Relaxed surfaces of MnNiSb (F-43m)

Miller indices refer to the conventional cell with roughly a = 5.9 Å. A slab's termination, or an adsorbate's site, needn't be the most stable one. Unless it was free, the lattice is the bulk crystal's, which may come from another functional.

A (110) slab (5 Mn, 5 Ni and 5 Sb atoms, net moment 20.7 μB), relaxed in r2SCAN:
15
Lattice="4.1649 0 0 0 5.89 0 0 0 22.6097" pbc="T T F"
Sb 0 2.976 7.039
Mn 0 0.049 7.217
Ni 2.082 1.514 7.275
Mn 2.082 2.933 9.213
Ni 0 4.394 9.229
Sb 2.082 5.851 9.223
Ni 2.082 1.435 11.305
Sb 0 2.915 11.305
Mn 0 5.863 11.305
Mn 2.082 2.933 13.396
Ni 0 4.394 13.38
Sb 2.082 5.851 13.387
Ni 2.082 1.514 15.335
Mn 0 0.049 15.393
Sb 0 2.976 15.571

A (111) slab (4 Mn, 4 Ni and 4 Sb atoms, net moment 16.9 μB), relaxed in r2SCAN with the first 6 atoms held:
12
Lattice="4.1649 0 0 -2.0824 3.6069 0 0 0 26.1821" pbc="T T F"
Sb 2.082 1.202 10.541
Ni 0 0 11.391
Mn 0 2.405 12.241
Sb 0 0 13.941
Ni 0 2.405 14.791
Mn 2.082 1.202 15.641
Sb 0 2.405 7.238
Ni 2.082 1.202 8.012
Mn 0 0 8.816
Sb 0 2.405 17.391
Ni 2.082 1.202 18.141
Mn 0 0 18.905

A (331) slab (8 Mn, 8 Ni and 8 Sb atoms, net moment 33.9 μB), relaxed in r2SCAN with the first 10 atoms held:
24
Lattice="4.1649 0 0 2.0824 9.0771 0 0 0 24.4144" pbc="T T F"
Ni 2.082 8.122 10.18
Mn 4.165 6.688 10.518
Sb 4.165 3.822 11.194
Ni 2.082 2.389 11.532
Mn 4.165 0.955 11.869
Sb 2.082 7.166 12.545
Ni 4.165 5.733 12.883
Mn 2.082 4.3 13.221
Sb 2.082 1.433 13.896
Ni 0 0 14.234
Sb 4.166 2.797 7.185
Ni 2.083 1.506 7.615
Mn 4.166 0.012 7.883
Sb 2.084 6.261 8.429
Ni 4.166 4.784 8.822
Mn 2.083 3.423 9.158
Sb 2.083 0.465 9.874
Mn 4.164 7.682 14.561
Sb 4.163 4.765 15.322
Ni 2.081 3.395 15.509
Mn 4.164 1.914 15.861
Sb 2.08 8.349 16.746
Ni 4.163 6.85 16.78
Mn 2.081 5.581 16.962

A (100) slab (4 Mn, 4 Ni and 4 Sb atoms, net moment 16.9 μB), relaxed in r2SCAN with the first 6 atoms held:
12
Lattice="4.1649 0 0 0 4.1649 0 0 0 24.5875" pbc="T T F"
Ni 2.082 0 10.085
Mn 0 0 11.557
Sb 2.082 2.082 11.557
Ni 0 2.082 13.03
Sb 0 0 14.502
Mn 2.082 2.082 14.502
Ni 0 2.082 7.31
Sb 0 0 8.574
Mn 2.082 2.082 8.647
Ni 2.082 0 15.965
Mn 0 0 17.407
Sb 2.082 2.082 17.485
